Relaxed surfaces of AuIr3Sn4 (P21/c)

Miller indices refer to the conventional cell with roughly a = 14.2 Å, b = 5.6 Å, c = 8.2 Å, beta = 90.4°. A slab's termination, or an adsorbate's site, needn't be the most stable one. Unless it was free, the lattice is the bulk crystal's, which may come from another functional.

A (100) slab (4 Au, 12 Ir and 16 Sn atoms), relaxed in RPBE:
32
Lattice="5.6143 0 0 0 8.2749 0 0 0 27.6531" pbc="T T F"
Sn 1.397 3.027 7.371
Sn 1.41 7.164 7.371
Au 5.398 0.952 8.312
Au 3.023 5.09 8.312
Ir 2.663 0.962 8.534
Ir 0.144 5.1 8.534
Sn 4.204 3.022 9.756
Sn 4.218 7.16 9.756
Sn 1.493 0.963 10.949
Sn 1.315 5.1 10.949
Ir 0.002 2.973 12.055
Ir 2.803 3.09 12.077
Ir 2.805 7.11 12.055
Ir 0.004 7.227 12.077
Sn 4.164 0.962 13.224
Sn 4.258 5.1 13.224
Sn 1.356 3.023 14.429
Sn 1.451 7.16 14.429
Ir 5.61 0.895 15.577
Ir 2.809 1.012 15.598
Ir 2.811 5.033 15.577
Ir 5.612 5.149 15.598
Sn 4.3 3.022 16.704
Sn 4.122 7.16 16.704
Sn 1.397 0.963 17.897
Sn 1.41 5.1 17.897
Ir 5.47 3.023 19.119
Ir 2.951 7.16 19.119
Au 2.591 3.033 19.341
Au 0.216 7.17 19.341
Sn 4.204 0.958 20.282
Sn 4.217 5.096 20.282

A (100) slab with H added as an adsorbate (8 Au, 1 H, 24 Ir and 32 Sn atoms), relaxed in RPBE with the first 32 atoms held:
65
Lattice="5.6143 8.2749 0 -5.6143 8.2749 0 0 0 27.6531" pbc="T T F"
Sn 1.397 3.027 6.121
Sn -4.204 7.164 6.121
Sn 1.41 7.164 6.121
Sn 1.397 11.302 6.121
Au -0.216 0.952 7.062
Au -2.591 5.09 7.062
Au 3.023 5.09 7.062
Au -0.216 9.227 7.062
Ir 0.144 5.1 7.284
Ir -2.951 9.237 7.284
Ir 2.663 9.237 7.284
Ir 0.144 13.374 7.284
Sn -1.41 3.022 8.506
Sn -1.397 7.16 8.506
Sn 4.218 7.16 8.506
Sn -1.41 11.297 8.506
Sn 1.315 5.1 9.699
Sn -4.122 9.238 9.699
Sn 1.493 9.238 9.699
Sn 1.315 13.375 9.699
Ir 0.002 2.973 10.805
Ir -2.809 7.11 10.805
Ir 2.805 7.11 10.805
Ir 0.004 7.227 10.827
Ir 0.002 11.248 10.805
Ir -2.811 11.365 10.827
Ir 2.803 11.365 10.827
Ir 0.004 15.502 10.827
Sn -1.356 5.1 11.974
Sn -1.451 9.237 11.974
Sn 4.164 9.237 11.974
Sn -1.356 13.375 11.974
Sn 1.359 3.032 13.183
Sn -4.169 7.171 13.183
Sn 1.456 7.17 13.178
Sn 1.36 11.307 13.182
Ir -0.005 0.904 14.323
Ir -2.802 5.043 14.326
Ir 2.809 5.045 14.33
Ir 0.001 5.163 14.335
Ir -0.002 9.176 14.314
Ir -2.805 9.296 14.346
Ir -0.001 13.434 14.342
Ir 2.807 9.292 14.351
Sn -1.316 3.034 15.456
Sn -1.489 7.169 15.457
Sn 4.118 7.167 15.48
Sn -1.315 11.306 15.458
Sn 1.391 5.139 16.642
Sn 1.378 9.221 16.642
Sn -4.208 9.277 16.645
Sn 1.419 13.358 16.644
Ir -0.144 3.059 17.869
Ir -2.671 7.174 17.864
Ir -0.143 11.29 17.871
Ir 2.918 7.172 18.027
Au 0.201 15.454 18.017
Au 2.584 11.267 18.088
Au -3.031 11.374 18.091
Au 0.141 7.182 18.183
Sn -1.479 9.275 19.05
Sn -1.469 5.079 19.055
Sn 4.275 9.26 19.052
Sn -1.331 13.364 19.064
H 1.832 7.171 19.297

A (100) slab with H added as an adsorbate (8 Au, 1 H, 24 Ir and 32 Sn atoms), relaxed in RPBE with the first 32 atoms held:
65
Lattice="5.6143 8.2749 0 -5.6143 8.2749 0 0 0 27.6531" pbc="T T F"
Sn 1.397 3.027 6.121
Sn -4.204 7.164 6.121
Sn 1.41 7.164 6.121
Sn 1.397 11.302 6.121
Au -0.216 0.952 7.062
Au -2.591 5.09 7.062
Au 3.023 5.09 7.062
Au -0.216 9.227 7.062
Ir 0.144 5.1 7.284
Ir -2.951 9.237 7.284
Ir 2.663 9.237 7.284
Ir 0.144 13.374 7.284
Sn -1.41 3.022 8.506
Sn -1.397 7.16 8.506
Sn 4.218 7.16 8.506
Sn -1.41 11.297 8.506
Sn 1.315 5.1 9.699
Sn -4.122 9.238 9.699
Sn 1.493 9.238 9.699
Sn 1.315 13.375 9.699
Ir 0.002 2.973 10.805
Ir -2.809 7.11 10.805
Ir 2.805 7.11 10.805
Ir 0.004 7.227 10.827
Ir 0.002 11.248 10.805
Ir -2.811 11.365 10.827
Ir 2.803 11.365 10.827
Ir 0.004 15.502 10.827
Sn -1.356 5.1 11.974
Sn -1.451 9.237 11.974
Sn 4.164 9.237 11.974
Sn -1.356 13.375 11.974
Sn 1.362 3.029 13.178
Sn -4.169 7.164 13.179
Sn 1.448 7.169 13.181
Sn 1.358 11.299 13.181
Ir 0 0.904 14.327
Ir -2.802 5.035 14.322
Ir 2.809 5.041 14.33
Ir 0 5.154 14.341
Ir -0.003 9.173 14.334
Ir -2.81 9.286 14.345
Ir 0.003 13.426 14.349
Ir 2.805 9.294 14.352
Sn 4.13 7.169 15.435
Sn -1.322 11.298 15.436
Sn -1.31 3.028 15.454
Sn -1.495 7.161 15.453
Sn 1.408 5.089 16.645
Sn 1.414 13.394 16.646
Sn -4.217 9.245 16.663
Sn 1.398 9.241 16.671
Ir 2.952 7.161 17.838
Ir -0.145 11.317 17.837
Ir -0.15 3.032 17.877
Ir -2.658 7.169 17.875
Au 0.217 7.139 18.085
Au -3.024 11.319 18.111
Au 2.59 11.338 18.086
Au 0.216 15.442 18.102
Sn -1.368 9.248 18.996
Sn 4.177 9.228 19.001
Sn -1.407 5.101 19.052
Sn -1.4 13.378 19.056
H -1.383 13.388 20.816

A (100) slab with S added as an adsorbate (8 Au, 24 Ir, 1 S and 32 Sn atoms), relaxed in RPBE with the first 32 atoms held:
65
Lattice="5.6143 8.2749 0 -5.6143 8.2749 0 0 0 27.6531" pbc="T T F"
Sn 1.397 3.027 6.121
Sn -4.204 7.164 6.121
Sn 1.41 7.164 6.121
Sn 1.397 11.302 6.121
Au -0.216 0.952 7.062
Au -2.591 5.09 7.062
Au 3.023 5.09 7.062
Au -0.216 9.227 7.062
Ir 0.144 5.1 7.284
Ir -2.951 9.237 7.284
Ir 2.663 9.237 7.284
Ir 0.144 13.374 7.284
Sn -1.41 3.022 8.506
Sn -1.397 7.16 8.506
Sn 4.218 7.16 8.506
Sn -1.41 11.297 8.506
Sn 1.315 5.1 9.699
Sn -4.122 9.238 9.699
Sn 1.493 9.238 9.699
Sn 1.315 13.375 9.699
Ir 0.002 2.973 10.805
Ir -2.809 7.11 10.805
Ir 2.805 7.11 10.805
Ir 0.004 7.227 10.827
Ir 0.002 11.248 10.805
Ir -2.811 11.365 10.827
Ir 2.803 11.365 10.827
Ir 0.004 15.502 10.827
Sn -1.356 5.1 11.974
Sn -1.451 9.237 11.974
Sn 4.164 9.237 11.974
Sn -1.356 13.375 11.974
Sn 1.363 3.018 13.183
Sn -4.169 7.157 13.183
Sn 1.425 7.187 13.188
Sn 1.327 11.299 13.187
Ir -0.024 0.892 14.295
Ir -2.804 5.027 14.286
Ir 2.792 5.05 14.321
Ir -0.04 9.184 14.347
Ir 2.804 9.302 14.324
Ir 0.017 5.154 14.354
Ir -2.804 9.273 14.355
Ir 0.006 13.433 14.38
Sn -1.31 3.04 15.443
Sn -1.502 7.137 15.511
Sn 4.092 7.167 15.453
Sn -1.368 11.32 15.484
Sn -4.289 9.258 16.607
Sn 1.389 9.291 16.617
Sn 1.465 5.062 16.72
Sn 1.52 13.502 16.656
Ir -0.111 3.059 17.846
Ir -0.07 11.491 17.812
Ir 2.896 7.25 17.865
Ir -2.712 7.267 17.954
Au 2.646 11.343 18.045
Au 0.151 7.28 18.125
Au 0.125 15.433 18.056
Au -2.925 11.106 18.185
Sn -1.381 5.161 18.975
Sn 4.248 9.278 19.011
Sn -1.554 13.382 18.978
Sn -0.45 9.552 19.636
S -2.902 8.904 19.668

A (100) slab with S added as an adsorbate (8 Au, 24 Ir, 1 S and 32 Sn atoms), relaxed in RPBE with the first 32 atoms held:
65
Lattice="5.6143 8.2749 0 -5.6143 8.2749 0 0 0 27.6531" pbc="T T F"
Sn 1.397 3.027 6.121
Sn -4.204 7.164 6.121
Sn 1.41 7.164 6.121
Sn 1.397 11.302 6.121
Au -0.216 0.952 7.062
Au -2.591 5.09 7.062
Au 3.023 5.09 7.062
Au -0.216 9.227 7.062
Ir 0.144 5.1 7.284
Ir -2.951 9.237 7.284
Ir 2.663 9.237 7.284
Ir 0.144 13.374 7.284
Sn -1.41 3.022 8.506
Sn -1.397 7.16 8.506
Sn 4.218 7.16 8.506
Sn -1.41 11.297 8.506
Sn 1.315 5.1 9.699
Sn -4.122 9.238 9.699
Sn 1.493 9.238 9.699
Sn 1.315 13.375 9.699
Ir 0.002 2.973 10.805
Ir -2.809 7.11 10.805
Ir 2.805 7.11 10.805
Ir 0.004 7.227 10.827
Ir 0.002 11.248 10.805
Ir -2.811 11.365 10.827
Ir 2.803 11.365 10.827
Ir 0.004 15.502 10.827
Sn -1.356 5.1 11.974
Sn -1.451 9.237 11.974
Sn 4.164 9.237 11.974
Sn -1.356 13.375 11.974
Sn 1.357 3.017 13.177
Sn -4.168 7.163 13.191
Sn 1.468 7.162 13.183
Sn 1.354 11.316 13.176
Ir -0.008 0.899 14.336
Ir -2.794 5.025 14.326
Ir 2.81 5.009 14.331
Ir 0.008 5.148 14.327
Ir 0.004 9.175 14.303
Ir -2.799 9.3 14.346
Ir 2.8 9.325 14.345
Ir -0.005 13.431 14.363
Sn -1.482 7.163 15.438
Sn -1.291 3.031 15.484
Sn 4.094 7.17 15.453
Sn -1.29 11.292 15.481
Sn 1.38 5.085 16.648
Sn -4.178 9.31 16.654
Sn 1.354 9.257 16.652
Sn 1.46 13.304 16.655
Ir -2.683 7.167 17.842
Ir 2.891 7.189 17.847
Ir -0.116 3.058 17.906
Ir -0.114 11.288 17.906
Au 0.199 15.445 17.938
Au 0.168 7.16 18.06
Au 2.653 11.2 18.149
Au -2.975 11.401 18.151
Sn -1.467 5.1 19.038
Sn -1.449 9.234 19.023
Sn 4.313 9.14 19.188
Sn -1.298 13.45 19.154
S 2.989 7.041 20.361

A (100) slab with S added as an adsorbate (8 Au, 24 Ir, 1 S and 32 Sn atoms), relaxed in RPBE with the first 32 atoms held:
65
Lattice="5.6143 8.2749 0 -5.6143 8.2749 0 0 0 27.6531" pbc="T T F"
Sn 1.397 3.027 6.121
Sn -4.204 7.164 6.121
Sn 1.41 7.164 6.121
Sn 1.397 11.302 6.121
Au -0.216 0.952 7.062
Au -2.591 5.09 7.062
Au 3.023 5.09 7.062
Au -0.216 9.227 7.062
Ir 0.144 5.1 7.284
Ir -2.951 9.237 7.284
Ir 2.663 9.237 7.284
Ir 0.144 13.374 7.284
Sn -1.41 3.022 8.506
Sn -1.397 7.16 8.506
Sn 4.218 7.16 8.506
Sn -1.41 11.297 8.506
Sn 1.315 5.1 9.699
Sn -4.122 9.238 9.699
Sn 1.493 9.238 9.699
Sn 1.315 13.375 9.699
Ir 0.002 2.973 10.805
Ir -2.809 7.11 10.805
Ir 2.805 7.11 10.805
Ir 0.004 7.227 10.827
Ir 0.002 11.248 10.805
Ir -2.811 11.365 10.827
Ir 2.803 11.365 10.827
Ir 0.004 15.502 10.827
Sn -1.356 5.1 11.974
Sn -1.451 9.237 11.974
Sn 4.164 9.237 11.974
Sn -1.356 13.375 11.974
Sn 1.346 3.028 13.189
Sn -4.182 7.18 13.162
Sn 1.434 7.154 13.161
Sn 1.355 11.302 13.189
Ir -2.83 5.081 14.312
Ir 2.805 5.053 14.304
Ir -0.011 9.148 14.333
Ir 2.781 9.249 14.331
Ir -2.815 9.277 14.324
Ir -0.005 13.455 14.35
Ir -0.001 0.88 14.366
Ir 0.003 5.179 14.381
Sn -1.361 3.029 15.303
Sn -1.32 11.302 15.393
Sn -1.512 7.164 15.51
Sn 4.108 7.166 15.509
Sn 1.475 5.224 16.664
Sn -4.157 9.12 16.67
Sn 1.324 9.113 16.672
Sn 1.341 13.501 16.676
Ir -0.069 3.04 17.606
Au 2.607 11.301 17.715
Ir -0.14 11.306 17.79
Au -2.984 11.308 17.937
Ir -2.658 7.119 17.96
Ir 2.959 7.223 17.954
Au 0.175 7.084 18.293
Au 0.177 15.525 18.3
Sn -1.392 9.254 18.997
Sn -1.399 13.358 18.998
Sn -1.421 4.818 19.106
Sn 4.215 9.523 19.108
S -1.675 3.03 20.937

A (100) slab with S added as an adsorbate (8 Au, 24 Ir, 1 S and 32 Sn atoms), relaxed in RPBE with the first 32 atoms held:
65
Lattice="5.6143 8.2749 0 -5.6143 8.2749 0 0 0 27.6531" pbc="T T F"
Sn 1.397 3.027 6.121
Sn -4.204 7.164 6.121
Sn 1.41 7.164 6.121
Sn 1.397 11.302 6.121
Au -0.216 0.952 7.062
Au -2.591 5.09 7.062
Au 3.023 5.09 7.062
Au -0.216 9.227 7.062
Ir 0.144 5.1 7.284
Ir -2.951 9.237 7.284
Ir 2.663 9.237 7.284
Ir 0.144 13.374 7.284
Sn -1.41 3.022 8.506
Sn -1.397 7.16 8.506
Sn 4.218 7.16 8.506
Sn -1.41 11.297 8.506
Sn 1.315 5.1 9.699
Sn -4.122 9.238 9.699
Sn 1.493 9.238 9.699
Sn 1.315 13.375 9.699
Ir 0.002 2.973 10.805
Ir -2.809 7.11 10.805
Ir 2.805 7.11 10.805
Ir 0.004 7.227 10.827
Ir 0.002 11.248 10.805
Ir -2.811 11.365 10.827
Ir 2.803 11.365 10.827
Ir 0.004 15.502 10.827
Sn -1.356 5.1 11.974
Sn -1.451 9.237 11.974
Sn 4.164 9.237 11.974
Sn -1.356 13.375 11.974
Sn 1.366 3.025 13.18
Sn -4.172 7.158 13.181
Sn 1.451 7.163 13.18
Sn 1.354 11.296 13.181
Ir 0.001 0.902 14.327
Ir -2.803 5.03 14.322
Ir 2.814 5.037 14.33
Ir 0.002 5.15 14.342
Ir -0.002 9.163 14.332
Ir -2.81 9.279 14.345
Ir 2.804 9.295 14.349
Ir -0.001 13.42 14.35
Sn 4.129 7.17 15.439
Sn -1.321 11.289 15.44
Sn -1.308 3.026 15.459
Sn -1.496 7.154 15.457
Sn 1.409 5.093 16.646
Sn 1.421 13.372 16.647
Sn -4.217 9.236 16.669
Sn 1.395 9.234 16.667
Ir 2.948 7.164 17.829
Ir -0.14 11.305 17.83
Ir -0.137 3.029 17.875
Ir -2.667 7.16 17.872
Au 0.207 7.143 18.085
Au -2.994 11.323 18.072
Au 2.605 11.311 18.084
Au 0.19 15.415 18.063
Sn -1.41 5.093 19.049
Sn -1.385 9.248 19.003
Sn 4.207 9.211 19.011
Sn -1.404 13.372 19.183
S -1.408 13.419 21.477

A (100) slab (8 Au, 24 Ir and 32 Sn atoms), relaxed in RPBE with the first 32 atoms held:
64
Lattice="5.6143 8.2749 0 -5.6143 8.2749 0 0 0 27.6531" pbc="T T F"
Sn 1.397 3.027 6.121
Sn -4.204 7.164 6.121
Sn 1.41 7.164 6.121
Sn 1.397 11.302 6.121
Au -0.216 0.952 7.062
Au -2.591 5.09 7.062
Au 3.023 5.09 7.062
Au -0.216 9.227 7.062
Ir 0.144 5.1 7.284
Ir -2.951 9.237 7.284
Ir 2.663 9.237 7.284
Ir 0.144 13.374 7.284
Sn -1.41 3.022 8.506
Sn -1.397 7.16 8.506
Sn 4.218 7.16 8.506
Sn -1.41 11.297 8.506
Sn 1.315 5.1 9.699
Sn -4.122 9.238 9.699
Sn 1.493 9.238 9.699
Sn 1.315 13.375 9.699
Ir 0.002 2.973 10.805
Ir -2.809 7.11 10.805
Ir 2.805 7.11 10.805
Ir 0.004 7.227 10.827
Ir 0.002 11.248 10.805
Ir -2.811 11.365 10.827
Ir 2.803 11.365 10.827
Ir 0.004 15.502 10.827
Sn -1.356 5.1 11.974
Sn -1.451 9.237 11.974
Sn 4.164 9.237 11.974
Sn -1.356 13.375 11.974
Sn 1.356 3.035 13.181
Sn -4.17 7.168 13.18
Sn 1.446 7.17 13.18
Sn 1.355 11.309 13.18
Ir -0.006 0.905 14.325
Ir -2.807 5.041 14.326
Ir 2.808 5.043 14.327
Ir -0.004 5.161 14.346
Ir -0.007 9.179 14.326
Ir -2.813 9.296 14.343
Ir 2.802 9.299 14.344
Ir -0.005 13.434 14.346
Sn -1.317 3.031 15.453
Sn -1.5 7.171 15.456
Sn 4.116 7.172 15.454
Sn -1.32 11.305 15.454
Sn 1.408 5.107 16.647
Sn -4.224 9.247 16.647
Sn 1.39 9.247 16.646
Sn 1.408 13.385 16.646
Ir -0.153 3.046 17.87
Ir -2.671 7.184 17.872
Ir 2.943 7.181 17.868
Ir -0.155 11.319 17.869
Au 0.208 7.172 18.086
Au -3.037 11.307 18.1
Au 2.578 11.311 18.094
Au 0.212 15.447 18.089
Sn -1.42 5.109 19.031
Sn -1.398 9.245 19.036
Sn 4.211 9.245 19.028
Sn -1.421 13.384 19.028
